Relaxed structures from a DFT study of Ni on W's site at the 1/2⟨111⟩ edge dislocation in W (Im-3m)

They can include metastable forms and reference structures, such as a clean host or a free molecule. Learned potentials proposed many of the starting structures, and made any amorphous part.

The defect in the dipole's cell (NiW608), relaxed in PBEsol with the first 429 atoms held:
609
Lattice="39.8148 0 0 0.4843 31.2347 -2.5757 0 0 7.7272" pbc="T T T"
W 0.711 15.689 -1.291
W 3.355 15.82 -1.294
W 16.659 15.759 -1.286
W 6.01 15.929 -1.294
W 14.012 15.882 -1.284
W 8.679 15.984 -1.291
W 11.351 15.967 -1.287
W 0.592 20.234 -1.29
W 3.272 20.339 -1.292
W 16.762 20.297 -1.286
W 5.967 20.417 -1.292
W 11.377 20.444 -1.288
W 14.076 20.389 -1.286
W 8.672 20.455 -1.29
W 0.388 24.712 -1.285
W 3.152 24.807 -1.289
W 16.925 24.777 -1.291
W 5.909 24.88 -1.291
W 8.663 24.918 -1.29
W 11.415 24.911 -1.289
W 14.168 24.861 -1.289
W 19.92 29.047 -1.291
W 37.164 28.962 -1.287
W 40.011 29.091 -1.287
W 3.028 29.21 -1.289
W 17.08 29.177 -1.29
W 5.849 29.31 -1.29
W 14.257 29.289 -1.29
W 8.653 29.368 -1.291
W 11.45 29.361 -1.29
W 5.374 9.097 -0.057
W 7.901 9.272 -0.063
W 0.574 0.068 -0.001
W 17.627 0.074 -0.002
W 3.426 0.197 -0.001
W 14.772 0.211 -0.003
W 6.273 0.311 -0.003
W 11.928 0.324 0
W 9.102 0.365 -0.002
W 26.237 4.12 -0.001
W 29.012 4.095 0
W 31.789 4.123 0.001
W 23.455 4.192 0
W 34.573 4.195 0
W 20.657 4.295 0.002
W 37.372 4.295 -0.003
W 0.37 4.408 -0.006
W 17.84 4.415 0.005
W 3.21 4.536 -0.01
W 14.991 4.553 0.006
W 6.105 4.687 -0.01
W 12.079 4.715 -0.001
W 9.093 4.819 0
W 23.569 8.638 -0.002
W 26.292 8.576 -0.002
W 29.019 8.553 -0.001
W 31.748 8.574 0.001
W 34.474 8.634 0.002
W 20.855 8.729 0.001
W 37.193 8.722 -0.002
W 18.154 8.838 0.008
W 39.901 8.827 -0.008
W 2.76 8.949 -0.023
W 15.489 8.968 0.026
W 10.375 9.293 0.041
W 37.052 13.234 0.002
W 21.007 13.252 -0.003
W 18.364 13.384 -0.001
W 39.701 13.363 0
W 2.523 13.502 -0.004
W 15.731 13.528 0.002
W 5.157 13.643 -0.005
W 7.801 13.742 -0.004
W 13.098 13.666 0.002
W 10.452 13.753 0
W 39.592 17.923 -0.003
W 2.43 18.047 -0.005
W 5.097 18.148 -0.005
W 15.82 18.071 0.002
W 7.779 18.21 -0.003
W 10.468 18.217 0
W 13.151 18.166 0.002
W 39.41 22.452 0.003
W 2.308 22.552 -0.002
W 5.031 22.632 -0.004
W 15.933 22.578 -0.001
W 7.758 22.681 -0.003
W 10.486 22.687 -0.001
W 13.212 22.651 0
W 39.164 26.873 0.003
W 2.158 26.983 0
W 16.072 27.02 -0.002
W 4.952 27.076 -0.002
W 7.733 27.134 -0.003
W 10.508 27.145 -0.002
W 13.285 27.104 -0.001
W 21.919 31.124 0
W 36.119 31.087 -0.002
W 38.972 31.217 -0.001
W 12.895 9.13 0.063
W 7.845 6.914 1.249
W 25.276 1.925 1.288
W 28.078 1.872 1.288
W 30.875 1.887 1.288
W 22.458 2.027 1.288
W 33.685 1.962 1.288
W 36.509 2.071 1.286
W 19.623 2.152 1.289
W 39.346 2.193 1.285
W 2.385 2.325 1.284
W 16.77 2.29 1.288
W 13.895 2.44 1.286
W 5.261 2.468 1.286
W 8.141 2.579 1.282
W 11.014 2.568 1.288
W 28.098 6.325 1.287
W 30.85 6.332 1.288
W 22.591 6.436 1.289
W 25.346 6.362 1.287
W 33.605 6.383 1.288
W 19.829 6.534 1.292
W 36.365 6.465 1.286
W 17.058 6.646 1.3
W 39.13 6.564 1.281
W 2.091 6.674 1.271
W 4.908 6.789 1.259
W 14.248 6.765 1.31
W 11.331 6.902 1.325
W 25.418 10.831 1.284
W 28.12 10.79 1.286
W 30.826 10.796 1.288
W 33.528 10.847 1.29
W 22.728 10.913 1.284
W 36.219 10.936 1.29
W 20.054 11.022 1.287
W 38.894 11.047 1.287
W 17.401 11.149 1.293
W 1.731 11.175 1.279
W 4.355 11.326 1.27
W 14.775 11.3 1.302
W 6.958 11.479 1.267
W 9.565 11.543 1.288
W 12.173 11.461 1.306
W 38.766 15.598 1.287
W 1.592 15.734 1.284
W 17.539 15.714 1.289
W 14.896 15.844 1.292
W 4.239 15.86 1.281
W 12.24 15.945 1.29
W 6.899 15.955 1.283
W 9.57 15.986 1.287
W 1.483 20.271 1.284
W 4.169 20.369 1.283
W 6.868 20.435 1.285
W 12.278 20.431 1.289
W 14.973 20.361 1.29
W 9.574 20.457 1.287
W 1.309 24.746 1.289
W 4.072 24.835 1.286
W 15.086 24.836 1.286
W 6.828 24.898 1.285
W 9.58 24.921 1.286
W 12.332 24.899 1.287
W 38.115 29.006 1.289
W 1.141 29.131 1.288
W 18.025 29.135 1.285
W 3.97 29.246 1.286
W 6.786 29.336 1.285
W 12.383 29.343 1.285
W 15.196 29.255 1.286
W 9.586 29.374 1.285
W 3.644 8.994 2.544
W 6.228 9.16 2.504
W 8.746 9.3 2.54
W 18.579 0.028 2.575
W 1.525 0.112 2.575
W 4.377 0.238 2.574
W 15.724 0.166 2.573
W 7.218 0.338 2.571
W 12.874 0.291 2.574
W 10.042 0.362 2.574
W 27.163 4.106 2.575
W 29.937 4.099 2.576
W 32.716 4.143 2.576
W 24.384 4.164 2.575
W 35.505 4.226 2.575
W 21.591 4.258 2.577
W 38.308 4.331 2.572
W 1.313 4.449 2.568
W 18.781 4.373 2.579
W 15.946 4.505 2.583
W 4.167 4.583 2.566
W 7.089 4.737 2.574
W 13.058 4.661 2.581
W 10.076 4.81 2.566
W 24.476 8.614 2.573
W 27.2 8.563 2.574
W 29.928 8.555 2.576
W 32.656 8.59 2.577
W 21.758 8.696 2.575
W 35.381 8.661 2.577
W 19.052 8.8 2.581
W 38.098 8.755 2.572
W 0.982 8.865 2.564
W 16.375 8.921 2.593
W 13.754 9.07 2.625
W 11.222 9.255 2.642
W 35.28 13.158 2.579
W 19.244 13.339 2.574
W 37.936 13.276 2.577
W 0.766 13.408 2.574
W 16.608 13.479 2.577
W 3.401 13.55 2.571
W 13.976 13.623 2.578
W 6.037 13.683 2.571
W 11.336 13.732 2.577
W 8.685 13.758 2.573
W 0.66 17.966 2.572
W 16.705 18.033 2.577
W 3.317 18.084 2.57
W 14.043 18.138 2.578
W 5.99 18.174 2.571
W 8.675 18.219 2.573
W 11.364 18.205 2.576
W 0.498 22.487 2.577
W 16.838 22.548 2.574
W 3.215 22.581 2.572
W 14.12 22.63 2.576
W 5.939 22.653 2.572
W 8.667 22.688 2.573
W 11.395 22.68 2.575
W 40.102 26.911 2.577
W 3.09 27.016 2.574
W 17.005 26.986 2.572
W 5.88 27.1 2.573
W 8.658 27.144 2.573
W 11.433 27.137 2.574
W 14.212 27.08 2.574
W 34.218 31.004 2.575
W 37.07 31.13 2.574
W 20.015 31.216 2.575
W 3.022 6.712 3.841
W 5.87 6.835 3.829
W 5.223 11.382 3.842
W 7.826 11.514 3.846
W 26.212 1.9 3.864
W 29.01 1.869 3.864
W 31.81 1.906 3.864
W 23.399 1.989 3.863
W 34.625 1.996 3.863
W 20.57 2.109 3.864
W 37.454 2.111 3.861
W 0.48 2.236 3.86
W 17.724 2.243 3.864
W 3.342 2.372 3.86
W 14.856 2.39 3.862
W 6.223 2.512 3.862
W 11.973 2.532 3.86
W 9.099 2.584 3.859
W 26.263 6.345 3.862
W 29.015 6.322 3.863
W 31.768 6.345 3.864
W 23.51 6.408 3.863
W 34.524 6.407 3.863
W 20.75 6.499 3.866
W 37.286 6.497 3.86
W 0.238 6.599 3.854
W 17.984 6.607 3.872
W 15.193 6.724 3.884
W 8.96 6.919 3.85
W 12.319 6.864 3.899
W 26.318 10.813 3.861
W 29.022 10.786 3.862
W 31.728 10.808 3.864
W 23.624 10.882 3.859
W 34.427 10.874 3.866
W 20.943 10.983 3.861
W 37.113 10.971 3.865
W 18.283 11.105 3.866
W 39.78 11.088 3.86
W 2.609 11.222 3.852
W 15.648 11.246 3.874
W 13.041 11.413 3.883
W 10.437 11.53 3.874
W 39.646 15.643 3.862
W 18.419 15.668 3.863
W 2.473 15.778 3.858
W 15.778 15.802 3.867
W 5.124 15.897 3.857
W 13.127 15.916 3.867
W 7.788 15.974 3.86
W 10.46 15.981 3.864
W 39.518 20.195 3.863
W 2.377 20.306 3.859
W 15.868 20.331 3.865
W 5.068 20.395 3.859
W 7.77 20.447 3.861
W 13.178 20.412 3.865
W 10.476 20.453 3.863
W 39.28 24.678 3.868
W 2.231 24.778 3.863
W 16.005 24.808 3.861
W 4.99 24.859 3.861
W 7.746 24.911 3.861
W 10.498 24.919 3.862
W 13.25 24.882 3.862
W 39.063 29.049 3.864
W 18.971 29.092 3.86
W 2.086 29.171 3.863
W 16.137 29.217 3.861
W 4.91 29.28 3.861
W 13.319 29.319 3.861
W 7.72 29.356 3.861
W 10.518 29.371 3.861
W 16.676 0.12 5.149
W 5.325 0.277 5.149
W 13.822 0.253 5.149
W 8.161 0.356 5.148
W 36.438 4.259 5.149
W 39.246 4.369 5.146
W 2.259 4.491 5.142
W 5.133 4.634 5.141
W 11.078 4.768 5.137
W 25.384 8.593 5.149
W 39.001 8.79 5.146
W 1.873 8.905 5.135
W 4.513 9.043 5.108
W 7.064 9.223 5.073
W 20.125 13.295 5.148
W 1.645 13.455 5.149
W 4.278 13.598 5.146
W 6.918 13.717 5.147
W 38.711 17.879 5.149
W 1.544 18.008 5.147
W 4.206 18.118 5.146
W 6.884 18.195 5.147
W 4.122 22.608 5.147
W 6.848 22.669 5.148
W 17.939 26.949 5.147
W 6.806 27.119 5.148
W 9.583 27.148 5.149
W 15.141 27.052 5.149
W 39.438 0.025 5.15
W 2.475 0.155 5.151
W 10.984 0.347 5.151
W 25.311 4.14 5.151
W 28.088 4.098 5.151
W 30.863 4.108 5.152
W 22.524 4.224 5.152
W 33.644 4.167 5.151
W 19.72 4.334 5.154
W 16.896 4.459 5.158
W 14.028 4.606 5.156
W 8.095 4.783 5.159
W 28.11 8.556 5.15
W 30.838 8.562 5.152
W 33.565 8.611 5.153
W 22.663 8.666 5.15
W 36.287 8.69 5.151
W 19.952 8.763 5.154
W 17.263 8.878 5.163
W 14.616 9.017 5.187
W 12.057 9.2 5.225
W 9.556 9.3 5.156
W 36.167 13.195 5.154
W 38.819 13.319 5.152
W 17.486 13.431 5.151
W 14.854 13.577 5.154
W 12.218 13.703 5.154
W 9.568 13.762 5.15
W 17.589 17.992 5.153
W 14.932 18.106 5.154
W 9.572 18.221 5.15
W 12.259 18.189 5.153
W 1.403 22.52 5.151
W 15.027 22.606 5.151
W 9.577 22.69 5.15
W 12.304 22.668 5.151
W 38.225 26.834 5.155
W 1.223 26.947 5.152
W 4.022 27.047 5.15
W 12.358 27.123 5.15
W 35.168 31.045 5.15
W 20.968 31.17 5.151
W 38.021 31.173 5.15
W 27.145 1.883 6.44
W 29.943 1.875 6.44
W 32.746 1.932 6.439
W 24.338 1.955 6.439
W 35.567 2.032 6.438
W 21.515 2.067 6.44
W 18.675 2.197 6.44
W 38.399 2.151 6.436
W 1.431 2.28 6.436
W 15.814 2.339 6.439
W 4.301 2.42 6.437
W 12.933 2.49 6.436
W 7.182 2.55 6.436
W 10.057 2.582 6.439
W 27.181 6.332 6.438
W 29.933 6.325 6.439
W 24.428 6.383 6.439
W 32.686 6.362 6.44
W 35.444 6.435 6.438
W 21.671 6.467 6.441
W 38.208 6.53 6.435
W 1.163 6.636 6.426
W 18.907 6.569 6.446
W 3.961 6.749 6.413
W 6.849 6.882 6.393
W 27.219 10.799 6.437
W 29.924 10.788 6.439
W 32.629 10.825 6.441
W 21.835 10.947 6.436
W 24.52 10.855 6.435
W 35.324 10.903 6.442
W 38.005 11.008 6.439
W 0.849 11.131 6.433
W 19.167 11.063 6.44
W 16.523 11.196 6.447
W 3.483 11.273 6.424
W 6.089 11.435 6.417
W 8.694 11.537 6.429
W 37.886 15.553 6.44
W 16.128 6.685 6.456
W 13.293 6.811 6.466
W 10.273 6.922 6.451
W 13.906 11.357 6.457
W 11.304 11.501 6.455
W 27.276 19.742 -1.297
W 29.863 19.731 -1.288
W 32.47 19.842 -1.268
W 24.683 19.88 -1.317
W 22.072 20.047 -1.301
W 35.089 19.986 -1.274
W 37.736 20.115 -1.284
W 19.428 20.183 -1.292
W 28.607 24.22 -1.319
W 25.337 24.402 -1.331
W 34.639 24.495 -1.263
W 22.484 24.556 -1.309
W 37.431 24.604 -1.277
W 19.694 24.675 -1.298
W 28.55 28.644 -1.286
W 25.685 28.727 -1.291
W 31.422 28.701 -1.285
W 34.303 28.831 -1.286
W 22.797 28.894 -1.289
W 31.777 24.385 -1.238
W 26.518 22.016 -0.127
W 29.025 13.025 0
W 23.664 13.137 -0.005
W 26.338 13.054 -0.004
W 31.712 13.052 0.002
W 34.388 13.13 0.003
W 26.371 17.529 -0.004
W 29.023 17.489 -0.001
W 31.666 17.547 0.002
W 23.738 17.664 -0.007
W 34.305 17.661 0.005
W 21.108 17.811 -0.004
W 36.943 17.794 0.001
W 18.471 17.949 0.001
W 28.974 21.944 0.015
W 23.975 22.218 -0.046
W 34.046 22.214 0.035
W 36.707 22.339 0.014
W 21.334 22.365 -0.018
W 18.647 22.482 -0.005
W 27.57 26.415 -0.005
W 30.531 26.463 -0.004
W 24.603 26.612 -0.006
W 33.481 26.623 0.012
W 21.716 26.78 -0.009
W 36.342 26.752 0.009
W 18.881 26.91 -0.005
W 27.613 30.885 -0.001
W 30.434 30.886 0.002
W 24.781 30.98 -0.002
W 33.272 30.97 0.001
W 31.472 22.048 0.083
W 25.467 15.324 1.283
W 28.135 15.261 1.286
W 30.807 15.277 1.29
W 22.816 15.439 1.283
W 33.469 15.357 1.292
W 36.12 15.471 1.29
W 20.177 15.575 1.285
W 28.144 19.702 1.283
W 25.543 19.82 1.264
W 30.743 19.754 1.311
W 33.345 19.884 1.31
W 22.943 19.992 1.271
W 35.97 20.03 1.298
W 20.312 20.14 1.282
W 38.623 20.156 1.29
W 17.653 20.261 1.288
W 26.332 24.341 1.253
W 29.757 24.297 1.328
W 32.744 24.421 1.323
W 23.428 24.513 1.262
W 35.576 24.531 1.309
W 20.622 24.637 1.275
W 38.357 24.64 1.296
W 17.849 24.746 1.283
W 29.503 28.646 1.292
W 26.644 28.684 1.283
W 32.379 28.739 1.287
W 23.763 28.835 1.288
W 35.26 28.876 1.29
W 20.881 28.997 1.286
W 27.34 21.954 2.504
W 24.835 22.157 2.517
W 27.234 13.039 2.572
W 29.922 13.027 2.576
W 24.554 13.104 2.571
W 32.607 13.074 2.579
W 21.891 13.211 2.571
W 27.254 17.51 2.574
W 29.907 17.489 2.577
W 24.619 17.619 2.573
W 32.547 17.581 2.582
W 35.184 17.706 2.581
W 21.986 17.762 2.571
W 37.825 17.838 2.576
W 19.352 17.905 2.576
W 32.311 22.115 2.645
W 22.223 22.321 2.554
W 34.925 22.256 2.605
W 19.546 22.446 2.568
W 37.602 22.376 2.586
W 28.554 26.399 2.581
W 25.596 26.534 2.575
W 31.536 26.525 2.58
W 22.67 26.73 2.567
W 34.441 26.669 2.588
W 37.286 26.793 2.582
W 19.822 26.87 2.57
W 25.729 30.94 2.573
W 28.555 30.873 2.576
W 31.378 30.907 2.578
W 22.879 31.07 2.575
W 29.788 21.955 2.696
W 23.818 19.94 3.846
W 24.374 24.47 3.831
W 21.551 24.598 3.848
W 26.356 15.295 3.859
W 29.025 15.26 3.864
W 31.696 15.298 3.867
W 23.699 15.397 3.857
W 34.353 15.393 3.867
W 21.056 15.529 3.86
W 37.001 15.514 3.865
W 29.013 19.71 3.869
W 26.426 19.788 3.862
W 31.607 19.795 3.895
W 34.214 19.94 3.882
W 21.195 20.095 3.855
W 36.852 20.073 3.872
W 18.543 20.223 3.862
W 27.402 24.226 3.873
W 30.822 24.339 3.917
W 33.703 24.461 3.894
W 36.507 24.567 3.88
W 18.772 24.711 3.857
W 27.596 28.657 3.86
W 30.461 28.664 3.869
W 24.723 28.782 3.861
W 33.343 28.785 3.864
W 21.837 28.946 3.862
W 36.216 28.92 3.866
W 28.13 13.028 5.15
W 25.446 13.078 5.147
W 22.776 13.172 5.147
W 28.138 17.49 5.15
W 25.494 17.572 5.146
W 22.862 17.712 5.145
Ni 28.139 21.806 5.114
W 25.737 22.127 5.058
W 23.122 22.274 5.118
W 20.449 22.407 5.14
W 17.745 22.516 5.148
W 29.545 26.42 5.147
W 26.577 26.471 5.15
W 23.634 26.674 5.144
W 20.766 26.827 5.144
W 26.673 30.909 5.149
W 30.818 13.037 5.153
W 33.499 13.099 5.154
W 30.788 17.513 5.155
W 33.427 17.619 5.157
W 36.064 17.751 5.155
W 20.231 17.86 5.15
W 33.144 22.173 5.202
W 35.803 22.3 5.172
W 38.501 22.413 5.158
W 32.513 26.576 5.165
W 35.394 26.711 5.162
W 29.493 30.875 5.154
W 32.323 30.935 5.153
W 23.832 31.023 5.15
W 30.552 22.041 5.253
W 27.246 15.276 6.436
W 29.917 15.264 6.441
W 32.583 15.325 6.445
W 24.582 15.357 6.433
W 35.238 15.431 6.443
W 21.936 15.484 6.435
W 19.297 15.621 6.438
